Relaxed point defects in Ta4Ag2O11 (C2/c)

Each is one defect in a periodic cell, named by the atoms that it adds and removes. Nearby atoms may have rearranged, and its site needn't be the most stable one. Unless it was free, the lattice is the bulk crystal's, which may come from another functional.

N in place of one O atom (Ag12NO65Ta24, charge -1), loosely relaxed in r2SCAN:
102
Lattice="-5.6288 -9.1482 0.0073 -5.6288 9.1482 0.0073 3.7527 0 -12.5501" pbc="T T T"
Ag -1.703 -5.977 -12.47
O -3.232 -5.194 -11.322
O -4.945 -3.163 -11.297
O -0.333 -2.375 -11.306
O 0.753 0.154 -11.35
O -5.84 0.718 -11.281
O -3.027 1.046 -11.341
O -4.83 3.21 -11.331
O -0.334 3.514 -11.303
O -3.249 7.132 -11.344
O -0.911 -4.501 -9.752
O -6.529 -1.487 -9.81
O -0.882 1.531 -9.693
Ta 0.893 0.52 -9.46
Ta -4.782 3.585 -9.488
O -1.465 5.347 -9.474
Ta -2.791 6.911 -9.451
O -1.472 -6.844 -9.431
Ta -2.781 -5.288 -9.397
O -2.836 -3.121 -9.423
Ta -4.845 -2.582 -9.414
O -4.153 -0.757 -9.409
O -1.59 -0.789 -9.42
O -8.398 -0.063 -9.409
Ta -6.37 0.522 -9.392
Ta -2.804 0.8 -9.433
O -2.779 3.001 -9.37
O -4.043 5.338 -9.372
O -4.031 -6.88 -9.318
Ta -0.835 -2.508 -9.333
Ta -0.821 3.537 -9.336
O 0.934 -1.482 -9.085
O -4.69 -4.58 -9.046
O -4.658 1.591 -9.032
O -2.393 -5.095 -7.479
O -0.772 -2.925 -7.462
O -5.316 -2.468 -7.511
O -6.324 0.049 -7.488
O 0.327 0.59 -7.513
O -2.375 0.98 -7.485
O -0.725 3.116 -7.453
O -5.323 3.72 -7.504
O -2.367 7.073 -7.526
Ta -0.915 -4.517 -6.262
Ta -6.564 -1.466 -6.255
Ag -3.726 0.005 -6.27
Ta -0.894 1.527 -6.277
Ag -3.736 3.068 -6.311
Ag -3.698 6.116 -6.27
Ag -3.746 -6.033 -6.23
Ag -3.748 -3.012 -6.232
Ag -9.352 0.041 -6.25
O -6.741 -3.08 -5.063
O -1.093 -0.032 -5.058
O -2.167 2.474 -5.052
O -6.744 3.063 -5.085
O -5.094 -7.028 -5.029
O -2.148 -3.564 -5.006
O -5.081 -0.949 -5.037
O -7.764 -0.546 -5.046
O -5.087 5.215 -5.035
O -8.417 1.565 -3.501
O -2.798 4.558 -3.478
O -2.799 -1.49 -3.442
O -3.372 -5.258 -3.189
Ta -6.704 -3.523 -3.181
Ta -1.045 -0.453 -3.175
O -3.432 0.817 -3.233
Ta -6.669 2.604 -3.197
O -4.692 3.161 -3.182
O -3.384 6.898 -3.163
O -4.684 -9.008 -3.099
Ta -4.67 -6.838 -3.081
O -5.94 -5.267 -3.103
Ta -2.676 -3.492 -3.053
O -4.683 -2.915 -3.084
Ta -4.717 -0.774 -3.078
O -5.999 0.807 -3.124
Ta -2.705 2.55 -3.138
Ta -4.67 5.348 -3.11
Ta -8.307 -0.424 -3.028
O -5.953 6.939 -3.036
O -6.584 -1.544 -2.773
O -0.952 1.556 -2.782
O -6.569 4.621 -2.79
O -4.172 -6.943 -1.208
O -7.232 -3.746 -1.215
O -2.665 -3.025 -1.172
O -4.35 -0.774 -1.153
O -1.575 -0.52 -1.216
N -8.173 0.061 -1.189
O -7.029 2.561 -1.237
O -2.719 2.85 -1.196
O -4.3 5.071 -1.192
Ag -5.623 6.205 -0.05
Ag -5.662 -3.01 -0.009
Ag -8.499 -1.543 -0.011
Ta -2.892 -1.445 -0.019
Ag -11.165 0.089 -0.021
Ag -4.727 1.47 -0.028
Ta -8.177 1.641 -0.033
Ta -2.888 4.347 0.003

N in place of one O atom (Ag12NO65Ta24, charge +1, atomic moments summing to 1.8 μB), loosely relaxed in r2SCAN:
102
Lattice="-5.6288 -9.1482 0.0073 -5.6288 9.1482 0.0073 3.7527 0 -12.5501" pbc="T T T"
Ta 0.957 -1.49 -12.543
Ta -4.697 1.516 -12.536
Ta 0.926 4.559 -12.545
O 0.768 0.072 -11.358
O -3.211 -5.136 -11.334
O -4.877 -3.006 -11.349
O -0.286 -2.449 -11.315
O -5.903 0.539 -11.268
O -3.204 0.918 -11.307
O -4.845 3.088 -11.336
O -0.308 3.626 -11.307
O -3.182 7.113 -11.336
O -0.92 -4.563 -9.768
O -6.55 -1.523 -9.729
O -0.918 1.531 -9.746
O -1.511 -6.892 -9.461
Ta -4.806 -2.572 -9.475
O -1.527 -0.808 -9.451
Ta 0.827 0.494 -9.475
Ta -4.812 3.528 -9.469
O -1.538 5.296 -9.458
O -4.084 -6.894 -9.365
Ta -2.807 -5.321 -9.412
O -2.809 -3.154 -9.409
Ta -2.812 0.769 -9.405
O -2.814 2.948 -9.393
O -4.107 5.309 -9.375
Ta -2.811 6.877 -9.409
O -2.806 9.055 -9.395
Ta -0.805 -2.566 -9.338
O -4.101 -0.804 -9.337
Ta -6.441 0.477 -9.309
Ta -0.823 3.532 -9.333
O -4.703 -4.571 -9.06
O 0.931 -1.512 -9.066
O -4.7 1.529 -9.04
O -2.415 -5.161 -7.488
O -0.769 -3.002 -7.459
O -5.33 -2.474 -7.503
O 0.314 0.59 -7.514
O -2.4 0.934 -7.482
O -0.758 3.101 -7.459
O -5.338 3.641 -7.501
O -2.412 7.04 -7.488
O -6.386 0.048 -7.436
Ag -3.747 -6.13 -6.258
Ta -0.957 -4.574 -6.269
Ag -3.767 -3.069 -6.256
Ta -6.572 -1.539 -6.264
Ag -3.752 -0.017 -6.272
Ta -0.94 1.527 -6.274
Ag -3.776 3.026 -6.268
Ag -3.763 6.093 -6.271
Ag -3.756 9.141 -6.252
O -5.106 -7.083 -5.051
O -6.755 -3.116 -5.081
O -1.128 -0.082 -5.11
O -6.766 2.985 -5.073
O -5.111 5.139 -5.054
O -2.208 -3.677 -5.007
O -5.1 -0.962 -5.049
O -7.807 -0.604 -5.018
O -2.195 2.445 -5.042
O -2.809 -1.55 -3.472
O -8.451 1.503 -3.471
O -2.819 4.543 -3.491
Ta -6.718 -3.546 -3.207
Ta -1.063 -0.51 -3.246
O -3.439 0.787 -3.191
Ta -6.708 2.554 -3.203
O -3.39 6.867 -3.17
O -4.698 -9.09 -3.138
Ta -4.714 -6.888 -3.11
O -6.007 -5.316 -3.111
O -3.428 -5.331 -3.068
O -4.701 -2.973 -3.12
Ta -4.705 -0.791 -3.132
O -6.007 0.779 -3.071
Ta -2.707 2.546 -3.065
O -4.711 3.133 -3.132
Ta -4.702 5.302 -3.13
O -5.979 6.872 -3.098
Ta -2.711 -3.544 -3.028
Ta -8.324 -0.495 -3.046
O -6.581 -1.552 -2.78
O -0.986 1.486 -2.838
O -6.595 4.549 -2.775
O -7.197 -3.655 -1.223
O -2.621 -3.088 -1.172
O -4.271 -0.944 -1.212
O -1.541 -0.575 -1.243
O -8.233 -0.075 -1.173
O -7.251 2.467 -1.228
O -2.639 2.986 -1.192
O -4.288 5.137 -1.212
N -4.45 -7.223 -1.127
Ag -5.558 -9.008 -0.105
Ag -5.565 -5.967 -0.037
Ag -5.612 -3.039 -0.008
Ag -5.638 -0.021 -0.001
Ag -5.647 3.036 0.002
Ag -5.6 6.138 0.005

N in place of one O atom (Ag12NO65Ta24, charge +3), loosely relaxed in r2SCAN:
102
Lattice="-5.6288 -9.1482 0.0073 -5.6288 9.1482 0.0073 3.7527 0 -12.5501" pbc="T T T"
Ta 0.876 -1.548 -12.536
Ta -4.721 1.897 -12.38
O -4.843 -2.927 -11.421
O 0.674 0.029 -11.411
O -5.948 0.756 -11.367
O -3.211 1.095 -11.364
O -3.235 -5.102 -11.348
O -0.351 -2.481 -11.293
O -4.814 3.389 -11.29
O -0.304 3.709 -11.345
O -3.288 6.99 -11.348
O -6.547 -1.422 -9.836
O -0.943 1.588 -9.81
O -0.902 -4.531 -9.682
O -1.623 -6.873 -9.47
Ta -4.815 -2.5 -9.546
O -1.517 -0.723 -9.488
O 2.786 -0.059 -9.48
Ta 0.767 0.507 -9.523
O -1.452 5.386 -9.487
O -4.195 -6.827 -9.398
Ta -2.826 -5.274 -9.439
O -2.817 -3.088 -9.446
O -4.091 -0.73 -9.448
Ta -6.465 0.564 -9.372
Ta -2.818 0.846 -9.411
O -2.79 3.013 -9.365
Ta -0.762 3.578 -9.356
Ta -2.784 6.948 -9.441
Ta -0.85 -2.509 -9.34
Ta -4.751 3.648 -9.316
O -4.016 5.359 -9.198
O -4.691 -4.491 -9.069
O 0.915 -1.492 -9.096
O -4.721 1.613 -9.099
O -5.282 -2.377 -7.568
O 0.283 0.593 -7.557
O -2.423 -5.126 -7.5
O -6.369 0.109 -7.506
O -2.413 0.973 -7.507
O -0.735 3.112 -7.475
O -2.377 7.113 -7.506
O -0.818 -2.949 -7.43
O -5.35 3.67 -7.432
Ta -6.511 -1.492 -6.363
Ag -3.736 -9.142 -6.332
Ag -3.757 -6.171 -6.337
Ta -1.024 -4.499 -6.277
Ag -3.757 -3.053 -6.304
Ag -3.757 -0.012 -6.296
Ta -0.928 1.548 -6.315
Ag -3.804 6.142 -6.345
Ag -3.784 3.035 -6.198
O -6.713 -3.069 -5.146
O -7.702 -0.475 -5.086
O -1.103 -0.088 -5.099
O -5.138 5.182 -5.059
O -5.136 -6.985 -5.03
O -2.245 -3.66 -4.966
O -5.063 -0.967 -5.001
O -2.175 2.389 -5.033
O -6.789 3.007 -5.025
O -2.835 4.51 -3.585
O -8.732 -2.356 -3.411
O -2.914 -1.635 -3.45
Ta -6.79 -3.541 -3.3
Ta -1.274 -0.594 -3.28
O -9.473 0.657 -3.313
O -3.16 -5.667 -3.238
O -4.768 -3.518 -3.22
Ta -8.048 -0.568 -3.186
Ta -4.7 -0.545 -3.152
O -6.199 0.819 -3.162
O -3.394 0.843 -3.163
Ta -6.544 2.791 -3.175
Ta -4.633 5.443 -3.204
O -5.624 7.209 -3.155
Ta -4.76 -6.789 -3.128
O -6.274 -5.498 -3.059
O -4.68 3.151 -3.103
Ta -2.904 -3.665 -3.049
Ta -2.528 2.611 -3.036
O -6.396 -1.615 -2.767
O -0.874 1.291 -2.792
O -6.552 4.766 -2.786
O -7.211 -3.647 -1.312
O -4.364 -0.928 -1.253
O -1.613 -0.725 -1.255
O -7.24 2.507 -1.286
O -4.241 5.231 -1.303
O -4.27 -7.023 -1.211
O -2.813 -3.179 -1.222
O -8.83 -0.95 -1.156
O -2.618 2.997 -1.188
N -8.037 0.041 -1.113
Ag -5.881 -0.139 -0.058
Ag -5.706 6.019 -0.052
Ag -5.6 9.054 -0.061
Ag -5.779 -6.259 -0.011
Ta -8.454 -4.5 -0.01
Ag -5.601 -3.164 -0.043
Ag -5.605 3.037 -0.026

N in place of one O atom (Ag12NO65Ta24, atomic moments summing to 0.8 μB), loosely relaxed in r2SCAN:
102
Lattice="-5.6288 -9.1482 0.0073 -5.6288 9.1482 0.0073 3.7527 0 -12.5501" pbc="T T T"
Ag -1.793 -3.2 -12.512
Ta -4.907 1.788 -12.522
Ag -1.928 3.037 -12.496
Ta 1.04 4.371 -12.537
Ag -2.742 -7.706 -12.444
O -3.113 -5.303 -11.378
O 0.824 0.167 -11.359
O -3.277 1.054 -11.366
O -4.876 -3.136 -11.309
O -0.286 -2.375 -11.296
O -6.059 0.736 -11.317
O -4.887 3.277 -11.307
O -0.255 3.566 -11.3
O -3.207 7.109 -11.343
O -6.529 -1.482 -9.799
O -0.916 1.549 -9.751
O -0.893 -4.498 -9.727
O -1.573 -0.762 -9.48
Ta 0.841 0.53 -9.467
Ta -2.833 0.817 -9.502
O -1.448 5.351 -9.452
O -1.514 -6.844 -9.391
Ta -2.773 -5.282 -9.434
O -2.823 -3.126 -9.445
Ta -4.834 -2.572 -9.433
O -4.144 -0.764 -9.42
Ta -6.426 0.533 -9.376
O -2.792 3 -9.414
Ta -4.776 3.606 -9.401
Ta -2.784 6.922 -9.442
O -2.787 9.086 -9.392
O -4.082 -6.869 -9.323
Ta -0.829 -2.496 -9.346
Ta -0.789 3.542 -9.314
O -4.031 5.346 -9.319
O 0.936 -1.475 -9.085
O -4.696 1.593 -9.051
O -4.673 -4.566 -9.047
O -2.407 -5.099 -7.481
O -0.785 -2.93 -7.459
O -5.311 -2.447 -7.504
O -6.354 0.06 -7.473
O 0.287 0.583 -7.518
O -2.407 0.973 -7.524
O -0.743 3.102 -7.458
O -5.34 3.713 -7.481
O -2.382 7.075 -7.501
Ag -3.722 -9.083 -6.299
Ag -3.821 -6.021 -6.282
Ta -6.566 -1.479 -6.277
Ag -3.811 0.067 -6.315
Ta -0.962 1.471 -6.28
Ag -3.753 3.098 -6.285
Ag -3.756 6.134 -6.271
Ta -0.973 -4.502 -6.247
Ag -3.742 -2.986 -6.226
O -6.747 -3.052 -5.056
O -2.191 2.478 -5.052
O -5.128 -7.042 -5.042
O -2.17 -3.569 -4.979
O -5.111 -0.909 -5.025
O -7.785 -0.527 -5.038
O -1.123 -0.041 -5.049
O -6.771 3.063 -5.047
O -5.116 5.201 -5.023
O -8.471 1.576 -3.501
O -2.806 4.58 -3.468
O -2.817 -1.489 -3.441
Ta -6.702 -3.5 -3.187
O -3.443 0.819 -3.225
Ta -6.73 2.607 -3.174
O -3.432 6.913 -3.223
O -4.706 -9.019 -3.08
Ta -4.72 -6.807 -3.121
O -3.407 -5.252 -3.134
O -5.963 -5.248 -3.149
O -4.706 -2.895 -3.082
Ta -4.714 -0.746 -3.1
Ta -1.074 -0.46 -3.138
Ta -8.391 -0.436 -3.125
Ta -2.735 2.57 -3.147
O -4.712 3.173 -3.136
Ta -4.696 5.337 -3.093
Ta -2.693 -3.484 -3.02
O -6.01 0.838 -3.038
O -5.994 6.923 -3.009
O -0.984 1.561 -2.82
O -6.626 -1.497 -2.749
O -6.589 4.601 -2.746
O -4.473 -6.923 -1.16
O -7.183 -3.697 -1.21
O -2.627 -3.023 -1.159
O -4.319 -0.837 -1.162
O -1.563 -0.482 -1.205
N -8.293 0.061 -1.173
O -7.309 2.563 -1.228
O -2.622 2.889 -1.205
O -4.233 5.11 -1.19
Ag -6.284 -0.37 -0.32
Ag -8.927 -1.504 -0.03
Ta -2.811 -1.406 -0.005
Ag -5.707 6.029 -0.042

N in place of one O atom (Ag12NO65Ta24, charge +2, atomic moments summing to 0.8 μB), loosely relaxed in r2SCAN:
102
Lattice="-5.6288 -9.1482 0.0073 -5.6288 9.1482 0.0073 3.7527 0 -12.5501" pbc="T T T"
Ag -1.864 -9.129 -12.54
Ag -0.993 1.485 -12.513
Ta 0.827 4.439 -12.517
Ta -4.689 1.747 -12.246
O -4.869 -2.966 -11.399
O 0.73 0.166 -11.358
O -3.221 -5.156 -11.345
O -0.337 -2.378 -11.292
O -5.896 0.654 -11.294
O -3.117 1.043 -11.335
O -4.774 3.351 -11.326
O -0.36 3.598 -11.307
O -3.28 7.147 -11.328
O -6.535 -1.436 -9.78
O -0.89 -4.489 -9.735
O -0.908 1.579 -9.721
Ta -4.83 -2.547 -9.496
Ta 0.865 0.551 -9.465
O -1.457 5.393 -9.491
O -1.488 -6.848 -9.418
Ta -2.778 -5.281 -9.428
O -2.826 -3.09 -9.435
Ta -0.856 -2.46 -9.371
O -4.166 -0.721 -9.37
O -1.597 -0.739 -9.436
O -8.416 -0.041 -9.37
Ta -2.813 0.844 -9.396
O -2.792 3.028 -9.354
Ta -2.792 6.961 -9.445
O -4.053 -6.849 -9.333
Ta -0.822 3.585 -9.321
Ta -4.775 3.663 -9.342
O -4.025 5.374 -9.297
Ta -6.396 0.522 -9.226
O -4.685 -4.535 -9.094
O 0.914 -1.453 -9.086
O -4.688 1.627 -9.056
O -2.388 -5.075 -7.495
O -0.779 -2.877 -7.456
O -5.316 -2.484 -7.543
O 0.282 0.627 -7.534
O -2.409 1.012 -7.461
O -5.289 3.758 -7.466
O -2.386 7.068 -7.499
O -6.361 0.063 -7.408
O -0.729 3.148 -7.445
Ag 1.89 0.004 -6.382
Ag -3.731 -6.092 -6.29
Ta -0.962 -4.393 -6.304
Ta -6.506 -1.637 -6.271
Ta -0.91 1.558 -6.273
Ag -3.77 -3.072 -6.206
Ag -3.765 0.051 -6.23
Ag -3.728 3.109 -6.224
Ag -3.731 6.101 -6.246
O -6.661 2.983 -5.225
O -5.066 -1.058 -5.064
O -7.823 -0.595 -5.1
O -5.086 -7.012 -5.015
O -2.164 -3.657 -4.966
O -6.771 -3.109 -5.035
O -1.083 -0.018 -5.046
O -2.129 2.504 -5.011
O -5.129 5.192 -5.004
O -8.397 1.574 -3.591
O -2.81 -1.552 -3.478
Ta -6.58 2.524 -3.454
O -5.836 0.798 -3.414
O -2.816 4.596 -3.436
Ta -8.345 -0.467 -3.275
O -3.49 -5.244 -3.158
Ta -1.11 -0.469 -3.185
O -3.264 0.768 -3.174
O -4.645 3.133 -3.164
O -4.65 -9.042 -3.066
Ta -4.657 -6.853 -3.113
Ta -6.703 -3.523 -3.118
O -4.715 -2.926 -3.053
Ta -4.668 -0.778 -3.1
Ta -2.611 2.585 -3.091
Ta -4.722 5.311 -3.083
O -3.451 6.919 -3.124
O -6.046 -5.322 -3.025
Ta -2.682 -3.537 -2.992
O -6.079 6.837 -3.01
O -6.624 -1.484 -2.788
O -0.896 1.518 -2.735
O -6.63 4.413 -2.701
N -7.771 0.418 -1.391
O -7.103 1.623 -1.326
O -4.088 -6.98 -1.184
O -7.25 -3.612 -1.198
O -4.39 -0.779 -1.166
O -1.612 -0.547 -1.218
O -2.643 2.95 -1.162
O -4.339 5.095 -1.172
O -2.701 -3.05 -1.138
Ag -5.622 -6.097 -0.068
Ag -7.782 -1.309 -0.064
Ag -5.558 -3.14 -0.024
Ta -2.917 -1.416 -0.02
Ag -5.717 6.101 0.006
